Relaxed point defects in TeCa3SeS (P3m1)

Each is one defect in a periodic cell, named by the atoms that it adds and removes. Nearby atoms may have rearranged, and its site needn't be the most stable one. Unless it was free, the lattice is the bulk crystal's, which may come from another functional.

One S vacancy (Ca27S8Se9Te9, charge +2), loosely relaxed in r2SCAN+rVV10:
53
Lattice="-12.6525 0 0 -6.3262 -10.9574 0 -6.3262 3.6525 10.3893" pbc="T T T"
Te -16.865 -7.308 0.02
Te -8.438 -7.308 0.019
Te -12.651 -0.006 0.022
Te -12.651 -7.245 0.064
Te -14.709 -3.683 0.065
Te -10.594 -3.683 0.065
Ca -18.978 -8.522 1.946
Ca -14.765 -8.545 1.926
Ca -10.537 -8.546 1.925
Ca -16.896 -4.863 1.923
Ca -8.408 -4.864 1.923
Ca -14.78 -1.196 1.924
Ca -10.524 -1.197 1.925
Ca -6.325 -1.215 1.931
Ca -12.651 -4.869 1.987
Se -14.737 -6.071 3.59
Se -10.566 -6.072 3.59
Se -12.652 -2.462 3.589
Se -16.869 -2.435 3.607
Se -8.435 -2.436 3.607
Se -6.325 1.221 3.607
Se -18.978 -6.131 3.706
Se -14.722 1.241 3.704
Se -10.581 1.241 3.704
Ca -16.688 -7.199 5.218
Ca -8.615 -7.199 5.218
Ca -12.652 -0.209 5.218
Ca -12.652 -7.306 5.313
Ca -18.978 -3.63 5.305
Ca -14.765 -3.649 5.313
Ca -10.539 -3.649 5.313
Ca -16.886 -0.007 5.305
Ca -8.417 -0.007 5.304
S -14.782 -8.524 6.894
S -10.52 -8.523 6.894
S -21.073 -4.893 6.894
S -16.882 -4.891 6.894
S -12.651 -4.87 6.879
S -14.748 -1.195 6.896
S -10.554 -1.196 6.895
S -6.326 -1.218 6.911
Ca -14.74 -6.082 8.478
Ca -10.562 -6.081 8.478
Ca -12.651 -2.463 8.478
Ca -16.865 -2.44 8.471
Ca -8.437 -2.44 8.471
Ca -6.325 1.217 8.472
Ca -18.978 -5.857 8.576
Ca -14.96 1.101 8.575
Ca -10.344 1.101 8.575
Te -21.051 -7.324 10.315
Te -16.907 -7.324 10.312
Te -12.652 0.041 10.307

One S vacancy (Ca27S8Se9Te9, charge +1, atomic moments summing to 0.2 μB), loosely relaxed in r2SCAN+rVV10:
53
Lattice="-12.6525 0 0 -6.3262 -10.9574 0 -6.3262 3.6525 10.3893" pbc="T T T"
Te -16.867 -7.308 0.016
Te -12.651 -7.281 0.031
Te -8.436 -7.307 0.016
Te -14.742 -3.666 0.031
Te -10.561 -3.665 0.031
Te -12.651 -0.002 0.017
Ca -18.978 -8.521 1.943
Ca -14.763 -8.536 1.931
Ca -10.54 -8.536 1.931
Ca -16.887 -4.866 1.929
Ca -8.417 -4.866 1.929
Ca -14.771 -1.206 1.93
Ca -10.532 -1.206 1.93
Ca -6.325 -1.214 1.933
Ca -12.652 -4.867 1.962
Se -14.755 -6.083 3.614
Se -10.549 -6.083 3.614
Se -16.869 -2.435 3.612
Se -12.652 -2.439 3.614
Se -8.434 -2.436 3.612
Se -6.325 1.221 3.614
Se -18.978 -6.108 3.663
Se -14.742 1.229 3.662
Se -10.561 1.229 3.661
Ca -16.783 -7.252 5.273
Ca -12.652 -7.305 5.316
Ca -8.521 -7.251 5.273
Ca -18.978 -3.637 5.309
Ca -14.766 -3.649 5.316
Ca -10.539 -3.649 5.316
Ca -12.651 -0.101 5.273
Ca -16.88 -0.004 5.309
Ca -8.424 -0.004 5.309
S -14.766 -8.524 6.896
S -10.537 -8.524 6.896
S -16.876 -4.876 6.896
S -12.652 -4.868 6.888
S -8.428 -4.876 6.896
S -14.756 -1.21 6.896
S -10.547 -1.21 6.895
S -6.325 -1.218 6.905
Ca -14.75 -6.086 8.474
Ca -10.553 -6.086 8.474
Ca -18.978 -5.979 8.516
Ca -12.651 -2.45 8.476
Ca -16.865 -2.438 8.471
Ca -8.437 -2.438 8.471
Ca -14.853 1.16 8.514
Ca -10.449 1.159 8.514
Ca -6.325 1.216 8.472
Te -12.652 0.021 10.356
Te -14.744 3.64 10.358
Te -10.559 3.639 10.358

One Se vacancy (Ca27S9Se8Te9, charge +2), loosely relaxed in r2SCAN+rVV10:
53
Lattice="-12.6525 0 0 -6.3262 -10.9574 0 -6.3262 3.6525 10.3893" pbc="T T T"
Te -10.541 -10.951 0.007
Te -14.753 -3.655 0.009
Te -6.331 -3.658 0.01
Te -16.868 -7.344 0.08
Te -12.62 0.018 0.074
Te -8.46 0.015 0.073
Ca -14.587 -8.424 1.813
Ca -6.496 -8.424 1.813
Ca -10.541 -1.413 1.811
Ca -10.543 -8.527 1.949
Ca -16.868 -4.85 1.937
Ca -14.775 -1.224 1.937
Ca -6.308 -1.225 1.937
Ca -12.656 -4.867 1.952
Ca -8.428 -4.866 1.952
Se -18.946 -6.139 3.624
Se -14.789 -6.138 3.625
Se -10.543 -6.088 3.618
Se -16.869 -2.436 3.643
Se -12.621 -2.384 3.625
Se -8.462 -2.382 3.624
Se -14.705 1.217 3.626
Se -6.38 1.216 3.626
Ca -21.093 -7.299 5.32
Ca -12.643 -7.301 5.321
Ca -18.989 -3.66 5.308
Ca -14.75 -3.658 5.308
Ca -10.54 -3.66 5.317
Ca -16.869 0.011 5.31
Ca -16.869 -7.138 5.432
Ca -12.798 -0.086 5.439
Ca -8.288 -0.084 5.435
S -18.94 -8.545 6.841
S -14.796 -8.545 6.845
S -10.539 -1.181 6.842
S -10.54 -8.528 6.904
S -16.869 -4.858 6.91
S -12.652 -4.868 6.904
S -8.431 -4.869 6.906
S -18.965 -1.227 6.91
S -14.776 -1.229 6.913
Ca -16.871 -2.44 8.402
Ca -18.996 -6.095 8.496
Ca -14.739 -6.096 8.494
Ca -10.54 -6.092 8.463
Ca -12.636 -2.451 8.494
Ca -8.448 -2.452 8.496
Ca -14.764 1.231 8.495
Ca -10.544 1.213 8.479
Ca -6.319 1.234 8.493
Te -18.92 -3.62 10.356
Te -14.817 -3.618 10.357
Te -16.87 -0.071 10.357

One Se vacancy (Ca27S9Se8Te9, charge +1, atomic moments summing to 0.2 μB), relaxed in r2SCAN+rVV10:
53
Lattice="-12.6525 0 0 -6.3262 -10.9574 0 -6.3262 3.6525 10.3893" pbc="T T T"
Te -16.867 -7.324 0.041
Te -8.449 -7.296 0.001
Te -14.755 -3.654 0.01
Te -10.541 -3.673 0.001
Te -6.328 -3.656 0.013
Te -12.635 0.006 0.041
Te -8.448 0.008 0.038
Te -4.215 0.002 0.008
Ca -19.034 -8.487 1.894
Ca -14.701 -8.487 1.895
Ca -10.543 -8.523 1.94
Ca -16.867 -4.859 1.935
Ca -12.653 -4.87 1.942
Ca -8.432 -4.869 1.943
Ca -10.541 -1.286 1.895
Ca -14.768 -1.221 1.936
Ca -6.317 -1.219 1.936
Se -18.963 -6.11 3.623
Se -14.773 -6.111 3.624
Se -10.543 -6.089 3.621
Se -16.87 -2.436 3.631
Se -12.637 -2.413 3.624
Se -8.447 -2.413 3.623
Se -14.735 1.217 3.624
Se -6.35 1.218 3.624
Ca -21.089 -7.302 5.319
Ca -12.647 -7.304 5.321
Ca -18.982 -3.655 5.314
Ca -14.758 -3.655 5.313
Ca -10.54 -3.66 5.318
Ca -16.87 0.001 5.316
Ca -16.869 -7.235 5.363
Ca -12.707 -0.034 5.362
Ca -8.376 -0.036 5.364
S -18.958 -8.535 6.87
S -14.78 -8.535 6.872
S -10.541 -8.527 6.902
S -16.869 -4.878 6.897
S -12.653 -4.867 6.901
S -8.43 -4.869 6.903
S -14.754 -1.216 6.895
S -10.542 -1.198 6.869
S -6.33 -1.217 6.896
Ca -16.868 -2.438 8.443
Ca -18.985 -6.095 8.484
Ca -14.75 -6.093 8.484
Ca -10.542 -6.091 8.464
Ca -12.641 -2.444 8.483
Ca -8.443 -2.444 8.484
Ca -14.76 1.222 8.483
Ca -10.544 1.213 8.479
Ca -6.321 1.222 8.482
Te -18.961 -3.644 10.387

One Te vacancy (Ca27S9Se9Te8, charge +2), relaxed in r2SCAN+rVV10:
53
Lattice="-12.6525 0 0 -6.3262 -10.9574 0 -6.3262 3.6525 10.3893" pbc="T T T"
Te -16.919 -7.393 0.014
Te -8.385 -7.394 0.014
Te -12.652 -7.306 0.009
Te -6.326 -3.655 0.017
Te -14.713 -3.569 0.013
Te -10.593 -3.568 0.013
Te -8.53 -0.002 0.012
Te -4.121 -0.002 0.014
Ca -14.749 -8.518 1.946
Ca -10.554 -8.516 1.946
Ca -16.86 -4.874 1.921
Ca -12.651 -4.882 1.946
Ca -8.445 -4.875 1.92
Ca -6.326 -1.208 1.923
Ca -18.98 -8.398 2.068
Ca -14.867 -1.28 2.067
Ca -10.437 -1.281 2.067
Se -18.979 -6.052 3.639
Se -14.769 -6.083 3.625
Se -10.536 -6.083 3.625
Se -16.899 -2.453 3.64
Se -8.406 -2.453 3.639
Se -12.652 -2.407 3.594
Se -14.737 1.202 3.596
Se -10.568 1.202 3.596
Se -6.325 1.206 3.626
Ca -21.082 -7.304 5.313
Ca -16.877 -7.303 5.314
Ca -12.652 -7.306 5.297
Ca -18.979 -3.653 5.341
Ca -14.764 -3.648 5.314
Ca -10.54 -3.648 5.313
Ca -16.868 -0.006 5.313
Ca -12.653 0 5.34
Ca -8.435 -0.007 5.314
S -18.979 -8.515 6.899
S -14.731 -8.508 6.932
S -10.57 -8.509 6.93
S -16.886 -4.86 6.899
S -12.652 -4.906 6.933
S -8.42 -4.863 6.899
S -14.769 -1.223 6.898
S -10.537 -1.224 6.899
S -6.325 -1.238 6.898
Ca -14.863 -6.032 8.344
Ca -10.443 -6.033 8.345
Ca -6.326 1.093 8.346
Ca -18.978 -6.105 8.493
Ca -16.856 -2.431 8.495
Ca -12.653 -2.426 8.468
Ca -8.447 -2.432 8.494
Ca -14.752 1.208 8.469
Ca -10.553 1.21 8.468

One Te vacancy (Ca27S9Se9Te8, charge +1, atomic moments summing to 0.2 μB), relaxed in r2SCAN+rVV10:
53
Lattice="-12.6525 0 0 -6.3262 -10.9574 0 -6.3262 3.6525 10.3893" pbc="T T T"
Te -16.895 -7.354 0.014
Te -8.409 -7.354 0.015
Te -12.653 -7.306 0.012
Te -6.326 -3.655 0.014
Te -14.731 -3.608 0.015
Te -10.573 -3.608 0.014
Te -8.489 0.001 0.014
Te -4.162 0.001 0.014
Ca -14.755 -8.519 1.947
Ca -10.55 -8.519 1.947
Ca -16.865 -4.872 1.93
Ca -12.652 -4.88 1.947
Ca -8.439 -4.872 1.931
Ca -6.326 -1.213 1.932
Ca -18.978 -8.515 1.97
Ca -14.764 -1.222 1.971
Ca -10.538 -1.222 1.972
Se -18.978 -6.095 3.616
Se -14.766 -6.086 3.625
Se -10.539 -6.086 3.625
Se -16.864 -2.431 3.616
Se -12.652 -2.422 3.612
Se -8.441 -2.431 3.616
Se -14.747 1.209 3.614
Se -10.557 1.209 3.614
Se -6.326 1.211 3.624
Ca -21.085 -7.302 5.318
Ca -16.873 -7.302 5.318
Ca -12.653 -7.307 5.302
Ca -18.979 -3.653 5.324
Ca -14.764 -3.652 5.318
Ca -10.541 -3.653 5.318
Ca -16.872 -0.004 5.317
Ca -12.652 0.001 5.335
Ca -8.432 -0.004 5.317
S -18.978 -8.518 6.9
S -14.743 -8.514 6.916
S -10.561 -8.514 6.915
S -16.862 -4.878 6.916
S -12.652 -4.891 6.917
S -8.443 -4.878 6.916
S -14.767 -1.223 6.9
S -10.538 -1.223 6.899
S -6.326 -1.209 6.915
Ca -14.769 -6.084 8.437
Ca -10.536 -6.084 8.438
Ca -6.326 1.201 8.438
Ca -18.978 -6.098 8.485
Ca -16.863 -2.436 8.487
Ca -12.652 -2.432 8.469
Ca -8.441 -2.435 8.487
Ca -14.756 1.211 8.469
Ca -10.548 1.211 8.469

One Ca vacancy (Ca26S9Se9Te9, charge -2), relaxed in r2SCAN+rVV10:
53
Lattice="-12.6525 0 0 -6.3262 -10.9574 0 -6.3262 3.6525 10.3893" pbc="T T T"
Te -12.65 -7.308 0.033
Te -8.399 -7.313 0.005
Te -4.249 -7.313 0.004
Te -6.323 -3.656 -0.001
Te -10.528 -3.623 0.003
Te -2.121 -3.624 0.003
Te -8.453 -0.032 0.005
Te -4.194 -0.033 0.005
Ca -14.782 -8.537 1.943
Ca -10.519 -8.538 1.943
Ca -16.856 -4.879 1.921
Ca -8.445 -4.879 1.921
Ca -12.65 -4.845 1.942
Ca -6.324 -1.206 1.921
Ca -18.976 -8.579 2.016
Ca -14.713 -1.193 2.015
Ca -10.587 -1.193 2.014
Se -18.977 -6.069 3.607
Se -14.767 -6.085 3.629
Se -10.533 -6.085 3.628
Se -12.651 -2.498 3.604
Se -16.886 -2.448 3.607
Se -8.415 -2.448 3.607
Se -14.81 1.245 3.603
Se -10.49 1.245 3.603
Se -6.324 1.205 3.629
Ca -21.049 -7.349 5.313
Ca -16.906 -7.348 5.312
Ca -12.65 -7.305 5.299
Ca -18.976 -3.657 5.332
Ca -14.743 -3.602 5.312
Ca -10.559 -3.6 5.311
Ca -16.817 -0.015 5.313
Ca -8.484 -0.014 5.313
S -14.752 -8.522 6.892
S -10.547 -8.521 6.892
S -18.976 -8.392 6.948
S -16.869 -4.873 6.895
S -12.651 -4.882 6.891
S -8.431 -4.873 6.895
S -14.874 -1.29 6.949
S -10.426 -1.291 6.949
S -6.324 -1.223 6.895
Ca -12.65 -2.376 8.366
Ca -14.702 1.178 8.365
Ca -10.598 1.179 8.363
Ca -18.976 -6.099 8.484
Ca -14.768 -6.087 8.463
Ca -10.531 -6.087 8.463
Ca -16.862 -2.439 8.484
Ca -8.438 -2.439 8.484
Ca -6.325 1.201 8.463
Te -18.977 3.649 10.388

One interstitial Se atom (Ca27S9Se10Te9, charge -2), relaxed in r2SCAN+rVV10:
55
Lattice="-12.6525 0 0 -6.3262 -10.9574 0 -6.3262 3.6525 10.3893" pbc="T T T"
Te -14.756 -10.936 0.035
Te -10.548 -10.938 0.034
Te -16.841 -7.315 0.037
Te -8.462 -7.315 0.038
Te -14.747 -3.666 0.03
Te -10.557 -3.666 0.031
Te -12.651 0 0.025
Te -12.652 -7.306 0.095
Te -6.323 -3.641 0.357
Ca -18.978 -8.488 1.923
Ca -14.789 -1.233 1.926
Ca -10.514 -1.234 1.925
Ca -14.754 -8.516 1.956
Ca -10.547 -8.518 1.957
Ca -16.852 -4.876 1.988
Ca -12.651 -4.867 1.956
Ca -8.45 -4.875 1.987
Ca -6.325 -1.19 1.99
Se -18.978 -6.089 3.608
Se -14.735 -6.098 3.64
Se -10.567 -6.098 3.64
Se -12.651 -2.481 3.586
Se -16.871 -2.434 3.602
Se -8.432 -2.434 3.602
Se -14.809 1.247 3.579
Se -10.489 1.25 3.576
Se -6.325 1.254 3.638
Ca -12.643 0.021 4.947
Ca -21.071 -7.256 5.336
Ca -16.884 -7.254 5.336
Ca -14.815 -3.66 5.336
Ca -10.489 -3.658 5.335
Ca -18.977 -3.645 5.315
Ca -16.914 -0.032 5.332
Ca -8.388 -0.031 5.331
Ca -12.651 -7.301 5.357
S -18.977 -8.033 6.816
S -15.236 -1.478 6.799
S -10.076 -1.47 6.798
S -14.744 -8.51 6.914
S -10.561 -8.509 6.915
S -16.873 -4.879 6.918
S -12.652 -4.898 6.916
S -8.431 -4.877 6.917
S -6.327 -1.211 6.92
Se -12.661 -0.065 7.51
Ca -14.773 -6.089 8.474
Ca -10.531 -6.088 8.473
Ca -18.978 -6.01 8.499
Ca -16.951 -2.48 8.499
Ca -12.652 -2.503 8.536
Ca -8.355 -2.478 8.497
Ca -14.77 1.227 8.508
Ca -10.542 1.22 8.506
Ca -6.326 1.204 8.473

One interstitial Te atom (Ca27S9Se9Te10, charge -2), loosely relaxed in r2SCAN+rVV10:
55
Lattice="-12.6525 0 0 -6.3262 -10.9574 0 -6.3262 3.6525 10.3893" pbc="T T T"
Te -14.745 -10.925 0.045
Te -10.556 -10.936 0.037
Te -14.747 -3.668 0.038
Te -10.557 -3.671 0.039
Te -16.787 -7.331 0.076
Te -12.65 -7.31 0.129
Te -8.503 -7.325 0.067
Te -12.649 0.011 0.05
Te -6.323 -3.651 0.303
Ca -18.977 -8.445 1.902
Ca -14.818 -1.243 1.905
Ca -10.482 -1.244 1.904
Ca -14.711 -8.501 1.982
Ca -10.581 -8.506 1.972
Ca -16.853 -4.865 1.997
Ca -12.651 -4.87 1.967
Ca -8.447 -4.865 1.996
Ca -6.323 -1.202 1.986
Se -16.757 -9.666 3.536
Se -8.537 -9.669 3.536
Se -12.649 -2.493 3.547
Se -18.977 -6.08 3.619
Se -16.88 -2.435 3.595
Se -8.422 -2.433 3.601
Se -6.324 1.253 3.645
Se -14.737 -6.079 3.659
Se -10.563 -6.081 3.657
Ca -12.643 0.086 4.604
Ca -18.972 -3.623 5.342
Ca -16.942 -0.02 5.334
Ca -8.366 -0.023 5.339
Ca -21.066 -7.251 5.354
Ca -12.652 -7.288 5.359
Ca -16.888 -7.25 5.356
Ca -14.811 -3.634 5.36
Ca -10.491 -3.63 5.361
S -15.396 -1.517 6.813
S -9.942 -1.5 6.833
S -14.739 -8.499 6.92
S -10.569 -8.494 6.92
S -18.978 -8.027 6.864
S -21.078 -4.883 6.93
S -16.875 -4.89 6.931
S -12.649 -4.909 6.942
S -6.332 -1.183 6.943
Te -12.686 -0.227 7.272
Ca -14.785 -6.096 8.482
Ca -10.516 -6.094 8.481
Ca -18.975 -5.994 8.514
Ca -20.953 -2.491 8.533
Ca -17.006 -2.494 8.535
Ca -10.519 1.225 8.496
Ca -6.327 1.207 8.484
Ca -14.805 1.257 8.513
Ca -12.634 -2.649 8.671

One interstitial Te atom (Ca27S9Se9Te10, charge -1, atomic moments summing to 0.6 μB), loosely relaxed in r2SCAN+rVV10:
55
Lattice="-12.6525 0 0 -6.3262 -10.9574 0 -6.3262 3.6525 10.3893" pbc="T T T"
Te -6.321 -10.899 0.036
Te -10.541 -3.632 0.026
Te -2.112 -3.627 0.022
Te -8.614 -7.358 0.132
Te -12.656 -7.326 0.094
Te -16.667 -7.366 0.151
Te -6.32 -3.72 0.204
Ca -18.976 -8.436 1.923
Ca -14.799 -1.203 1.912
Ca -10.494 -1.204 1.908
Ca -14.651 -8.515 1.988
Ca -10.637 -8.519 1.974
Ca -16.823 -4.835 2.007
Ca -12.651 -4.797 1.962
Ca -8.472 -4.839 2.001
Ca -6.321 -1.255 1.952
Se -16.723 -9.629 3.525
Se -8.564 -9.633 3.531
Se -12.644 -2.334 3.546
Se -18.975 -6.063 3.631
Se -16.865 -2.411 3.618
Se -8.431 -2.415 3.619
Se -6.326 1.258 3.608
Se -14.711 -6.012 3.683
Se -10.584 -6.024 3.674
Ca -12.633 0.428 4.782
Ca -21.11 -7.221 5.331
Ca -16.837 -7.216 5.332
Ca -18.97 -3.595 5.331
Ca -8.311 0.056 5.284
Ca -4.36 0.071 5.273
Ca -12.65 -7.255 5.376
Ca -14.716 -3.497 5.421
Ca -10.57 -3.52 5.404
S -18.971 -8.345 6.799
S -14.765 -8.498 6.909
S -10.539 -8.494 6.907
S -21.067 -4.858 6.918
S -16.881 -4.858 6.922
S -15.477 -1.291 6.856
S -9.906 -1.293 6.86
S -6.343 -1.156 6.932
S -12.642 -4.931 7.003
Te -12.726 -0.963 7.118
Ca -14.704 1.078 8.399
Ca -10.625 1.067 8.39
Ca -18.973 -6.089 8.455
Ca -14.817 -6.13 8.485
Ca -10.477 -6.132 8.485
Ca -20.936 -2.456 8.543
Ca -6.327 1.232 8.487
Ca -17.042 -2.465 8.557
Ca -12.624 -2.934 9.016
Te -14.712 3.602 10.376
Te -10.581 3.599 10.375

S in place of one Ca atom (Ca26S10Se9Te9, charge +2), loosely relaxed in r2SCAN+rVV10:
54
Lattice="-12.6525 0 0 -6.3262 -10.9574 0 -6.3262 3.6525 10.3893" pbc="T T T"
Te -14.754 -3.655 0.003
Te -10.548 -3.656 0.001
Te -6.325 -3.681 0.031
Te -8.448 0.008 0.023
Te -4.203 0.008 0.023
Te -18.978 -10.758 0.233
Te -17.037 -7.418 0.245
Te -8.262 -7.419 0.244
S -6.321 -8.522 1.438
Ca -6.326 -1.221 1.945
Ca -14.7 -8.561 2.025
Ca -10.6 -8.561 2.025
Ca -12.651 -4.868 1.967
Ca -16.875 -4.81 2.028
Ca -8.429 -4.812 2.026
Ca -14.82 -1.237 2.025
Ca -10.483 -1.24 2.024
Se -18.978 -6.109 3.572
Se -14.752 -6.087 3.636
Se -10.551 -6.087 3.637
Se -12.652 -2.436 3.634
Se -14.753 1.23 3.568
Se -10.552 1.231 3.564
Se -16.884 -2.429 3.672
Se -8.419 -2.43 3.672
Se -6.325 1.194 3.676
Ca -21.058 -7.324 5.269
Ca -16.897 -7.323 5.269
Ca -12.652 -7.292 5.328
Ca -18.978 -3.692 5.302
Ca -14.746 -3.66 5.324
Ca -10.557 -3.66 5.324
Ca -16.828 0.02 5.296
Ca -12.652 0.044 5.262
Ca -8.476 0.02 5.296
S -18.977 -8.523 6.891
S -16.859 -4.855 6.926
S -8.444 -4.854 6.926
S -14.765 -1.235 6.927
S -10.538 -1.235 6.927
S -6.326 -1.216 6.86
S -8.416 2.432 6.928
S -4.234 2.432 6.928
S -12.651 -4.871 6.979
Ca -14.813 -6.123 8.413
Ca -10.49 -6.123 8.411
Ca -16.939 -2.391 8.363
Ca -12.652 -2.377 8.413
Ca -8.364 -2.39 8.364
Ca -6.325 1.128 8.37
Ca -18.978 -6.111 8.476
Ca -14.737 1.225 8.478
Ca -10.566 1.224 8.478
Te -18.977 -3.64 10.382

S in place of one Ca atom (Ca26S10Se9Te9, charge -2), loosely relaxed in r2SCAN+rVV10:
54
Lattice="-12.6525 0 0 -6.3262 -10.9574 0 -6.3262 3.6525 10.3893" pbc="T T T"
Te -6.339 -3.625 0.024
Te -10.537 -10.892 0.057
Te -12.613 -7.314 0.064
Ca -14.8 -8.517 1.88
Ca -16.89 -4.878 1.916
Ca -8.447 -4.869 1.887
Ca -12.68 -4.836 1.917
Ca -6.367 -1.187 1.925
Ca -19.002 -8.561 1.973
Ca -10.501 -8.531 1.962
Ca -14.725 -1.184 2.021
Ca -10.607 -1.192 1.972
Se -16.811 -9.678 3.478
Se -19.005 -6.07 3.593
Se -14.797 -6.087 3.601
Se -10.557 -6.142 3.562
Se -12.666 -2.504 3.588
Se -16.914 -2.438 3.585
Se -8.45 -2.448 3.568
Se -14.807 1.242 3.611
Se -6.373 1.214 3.623
Ca -10.594 -3.8 5.154
Ca -16.941 -7.378 5.291
Ca -21.077 -7.34 5.296
Ca -12.699 -7.314 5.284
Ca -19.015 -3.642 5.302
Ca -14.785 -3.61 5.287
Ca -16.871 -0.008 5.292
Ca -8.594 0.015 5.303
S -11.575 -0.1 6.573
S -12.683 -4.885 6.846
S -10.243 -1.716 6.834
S -14.774 -8.5 6.897
S -10.579 -8.512 6.867
S -19.046 -8.287 6.949
S -16.904 -4.877 6.874
S -8.463 -4.852 6.877
S -14.97 -1.296 6.911
S -6.37 -1.219 6.885
Ca -12.661 -2.254 8.262
Ca -14.699 1.171 8.323
Ca -10.568 -6.069 8.443
Ca -14.775 -6.046 8.439
Ca -6.335 1.208 8.44
Ca -19.009 -6.05 8.484
Ca -16.892 -2.444 8.463
Ca -10.59 1.388 8.542
Ca -20.986 -2.501 8.581
Te -12.683 -7.305 10.364
Te -14.721 -3.627 10.354
Te -10.609 -3.626 10.351
Te -16.87 0.026 10.368
Te -8.473 0.03 10.371
Te -14.804 3.625 10.358

S in place of one Ca atom (Ca26S10Se9Te9, charge -4), relaxed in r2SCAN+rVV10:
54
Lattice="-12.6525 0 0 -6.3262 -10.9574 0 -6.3262 3.6525 10.3893" pbc="T T T"
Te -6.323 -3.651 0.072
Te -12.653 -7.303 0.158
Ca -14.824 -8.558 1.925
Ca -10.477 -8.557 1.924
Ca -16.86 -4.875 1.883
Ca -8.44 -4.874 1.884
Ca -12.65 -4.796 1.927
Ca -6.324 -1.206 1.885
Ca -18.976 -8.575 2.013
Ca -14.718 -1.195 2.011
Ca -10.583 -1.194 2.013
Se -18.976 -6.051 3.564
Se -14.766 -6.083 3.592
Se -10.534 -6.083 3.592
Se -16.904 -2.457 3.566
Se -12.651 -2.494 3.594
Se -8.396 -2.456 3.565
Se -14.813 1.246 3.592
Se -10.488 1.247 3.593
Se -6.324 1.209 3.592
Ca -21.04 -7.301 5.306
Ca -16.91 -7.3 5.305
Ca -12.65 -7.303 5.272
Ca -18.977 -3.657 5.334
Ca -14.787 -3.621 5.306
Ca -10.513 -3.619 5.305
Ca -16.856 -0.042 5.306
Ca -8.445 -0.042 5.305
S -12.653 -0.009 6.665
S -14.734 -8.51 6.853
S -10.566 -8.51 6.854
S -18.974 -7.943 6.914
S -16.868 -4.875 6.902
S -12.65 -4.902 6.854
S -8.433 -4.875 6.904
S -15.264 -1.512 6.908
S -10.038 -1.51 6.909
S -6.325 -1.217 6.904
Ca -12.651 -2.18 8.149
Ca -14.537 1.084 8.142
Ca -10.765 1.086 8.139
Ca -14.771 -6.085 8.441
Ca -10.53 -6.086 8.441
Ca -6.324 1.198 8.441
Ca -18.976 -5.971 8.57
Ca -20.981 -2.499 8.564
Ca -16.974 -2.501 8.563
Te -12.65 -7.308 10.377
Te -14.7 -3.654 10.362
Te -10.599 -3.655 10.361
Te -16.84 0.044 10.363
Te -8.462 0.044 10.362
Te -14.788 3.603 10.368
Te -10.513 3.602 10.367

S in place of one Ca atom (Ca26S10Se9Te9, charge -3, atomic moments summing to 0.7 μB), relaxed in r2SCAN+rVV10:
54
Lattice="-12.6525 0 0 -6.3262 -10.9574 0 -6.3262 3.6525 10.3893" pbc="T T T"
Te -12.65 -7.322 0.117
Te -6.323 -3.653 0.061
Ca -14.809 -8.551 1.934
Ca -10.49 -8.55 1.93
Ca -16.849 -4.861 1.9
Ca -8.451 -4.861 1.901
Ca -12.65 -4.808 1.893
Ca -6.324 -1.201 1.889
Ca -18.975 -8.574 2.022
Ca -14.721 -1.184 1.99
Ca -10.578 -1.184 1.991
Se -12.65 -2.498 3.538
Se -14.756 -6.06 3.599
Se -10.542 -6.061 3.599
Se -18.976 -6.047 3.576
Se -16.892 -2.436 3.574
Se -8.407 -2.436 3.575
Se -6.324 1.231 3.586
Se -14.813 1.252 3.602
Se -10.488 1.251 3.606
Ca -21.057 -7.294 5.292
Ca -16.892 -7.292 5.292
Ca -12.649 -7.281 5.282
Ca -18.975 -3.634 5.319
Ca -14.74 -3.566 5.301
Ca -10.558 -3.564 5.302
Ca -16.886 0.005 5.281
Ca -8.416 0.002 5.285
S -12.688 -0.427 6.586
S -14.75 -8.504 6.859
S -10.55 -8.503 6.859
S -18.973 -8.115 6.91
S -12.649 -4.876 6.877
S -8.433 -4.851 6.887
S -16.864 -4.85 6.888
S -15.225 -1.381 6.923
S -10.081 -1.378 6.927
S -6.322 -1.212 6.895
Ca -14.533 1.077 8.172
Ca -10.775 1.071 8.167
Ca -14.779 -6.092 8.443
Ca -10.519 -6.091 8.443
Ca -12.643 -2.362 8.369
Ca -6.324 1.208 8.444
Ca -18.975 -6.01 8.52
Ca -20.987 -2.476 8.55
Ca -16.966 -2.477 8.554
Te -12.65 -7.293 10.372
Te -14.724 -3.66 10.383
Te -10.573 -3.662 10.385
Te -16.827 0.056 10.352
Te -8.475 0.056 10.351
Te -14.774 3.599 10.354
Te -10.526 3.598 10.353

Se in place of one Ca atom (Ca26S9Se10Te9, charge +2), loosely relaxed in r2SCAN+rVV10:
54
Lattice="-12.6525 0 0 -6.3262 -10.9574 0 -6.3262 3.6525 10.3893" pbc="T T T"
Te -14.769 -10.944 0.029
Te -10.53 -10.944 0.029
Te -14.751 -3.651 0.007
Te -10.546 -3.651 0.005
Te -6.321 -3.674 0.038
Te -18.976 -10.803 0.202
Te -16.988 -7.384 0.217
Te -8.307 -7.385 0.215
Se -6.32 -8.508 1.658
Ca -6.322 -1.215 1.946
Ca -14.692 -8.541 2.007
Ca -10.602 -8.541 2.007
Ca -12.649 -4.862 1.968
Ca -16.856 -4.807 2.01
Ca -8.441 -4.81 2.007
Ca -14.809 -1.24 2.006
Ca -10.49 -1.243 2.004
Se -16.915 -9.693 3.545
Se -18.974 -6.156 3.548
Se -21.04 -9.696 3.551
Se -14.75 -6.081 3.643
Se -10.547 -6.081 3.644
Se -12.649 -2.428 3.638
Se -16.88 -2.425 3.674
Se -8.418 -2.425 3.672
Se -6.323 1.202 3.677
Ca -21.07 -7.308 5.3
Ca -16.88 -7.305 5.302
Ca -12.65 -7.285 5.334
Ca -18.975 -3.669 5.317
Ca -14.741 -3.654 5.332
Ca -10.556 -3.654 5.331
Ca -16.837 0.019 5.313
Ca -12.651 0.03 5.293
Ca -8.459 0.018 5.315
S -18.974 -8.519 6.893
S -14.747 -8.521 6.926
S -10.551 -8.521 6.926
S -16.864 -4.851 6.922
S -8.434 -4.851 6.921
S -14.76 -1.221 6.925
S -10.539 -1.22 6.924
S -6.321 -1.216 6.873
S -12.648 -4.865 6.976
Ca -14.802 -6.108 8.438
Ca -10.497 -6.11 8.437
Ca -16.916 -2.395 8.394
Ca -12.651 -2.387 8.439
Ca -8.38 -2.393 8.392
Ca -6.323 1.15 8.397
Ca -18.975 -6.106 8.485
Ca -14.734 1.231 8.49
Ca -10.563 1.231 8.491
Te -18.975 -3.632 10.385
